Relaxed surfaces of SrPdCu (Pnma)

Miller indices refer to the conventional cell with roughly a = 7.5 Å, b = 4.5 Å, c = 7.8 Å. A slab's termination, or an adsorbate's site, needn't be the most stable one. Unless it was free, the lattice is the bulk crystal's, which may come from another functional.

A (101) slab (8 Cu, 8 Pd and 8 Sr atoms), relaxed in r2SCAN:
24
Lattice="4.4764 0 0 0 10.6539 0 0 0 23.9288" pbc="T T F"
Sr 1.119 4.404 7.613
Sr 3.357 9.788 7.653
Cu 1.119 7.595 8.214
Pd 3.357 2.305 8.284
Cu 1.119 1.261 8.746
Pd 3.357 6.575 8.71
Cu 3.357 4.292 9.839
Pd 1.119 9.582 9.811
Pd 1.119 3.228 10.678
Cu 3.357 8.504 10.655
Sr 1.119 6.405 10.941
Sr 3.357 1.093 10.964
Sr 3.357 4.249 12.988
Sr 1.119 9.561 12.965
Cu 1.119 2.15 13.274
Pd 3.357 7.426 13.251
Pd 3.357 1.072 14.117
Cu 1.119 6.362 14.09
Pd 1.119 4.079 15.219
Cu 3.357 9.393 15.182
Pd 1.119 8.349 15.645
Cu 3.357 3.059 15.715
Sr 1.119 0.866 16.276
Sr 3.357 6.25 16.316

A (102) slab (16 Cu, 16 Pd and 16 Sr atoms), relaxed in r2SCAN:
48
Lattice="4.4764 0 0 0 16.7299 0 0 0 29.619" pbc="T T F"
Sr 3.357 14.424 7.718
Cu 1.119 0.241 8.17
Cu 1.119 12.609 8.886
Sr 1.119 9.419 9.314
Pd 1.119 2.495 9.423
Pd 3.357 11.799 9.664
Pd 1.119 15.02 9.741
Sr 3.357 0.718 10.158
Sr 3.357 4.516 10.698
Pd 3.357 7.714 10.663
Cu 3.357 14.281 10.883
Cu 1.119 6.829 11.396
Cu 3.357 10.058 11.516
Sr 1.119 12.369 11.847
Cu 1.119 2.513 11.934
Pd 1.119 9.279 12.631
Sr 1.119 16.021 12.795
Pd 1.119 4.876 13.047
Pd 3.357 1.774 13.054
Sr 3.357 7.331 13.552
Pd 3.357 14.019 13.582
Cu 3.357 4.217 14.182
Sr 3.357 10.966 14.509
Cu 1.119 13.465 14.806
Cu 3.357 16.525 14.813
Sr 1.119 2.295 15.11
Cu 1.119 9.044 15.437
Pd 1.119 15.972 16.037
Sr 1.119 5.929 16.067
Pd 3.357 8.384 16.572
Pd 1.119 11.486 16.565
Sr 3.357 13.969 16.824
Pd 3.357 3.981 16.988
Cu 3.357 10.747 17.685
Sr 3.357 0.891 17.772
Cu 1.119 3.203 18.103
Cu 3.357 6.432 18.223
Cu 1.119 15.709 18.736
Sr 1.119 8.745 18.921
Pd 1.119 5.546 18.956
Sr 1.119 12.543 19.461
Pd 3.357 14.97 19.878
Pd 1.119 1.462 19.955
Pd 3.357 10.765 20.196
Sr 3.357 3.842 20.305
Cu 3.357 0.651 20.733
Cu 3.357 13.02 21.449
Sr 1.119 15.567 21.901
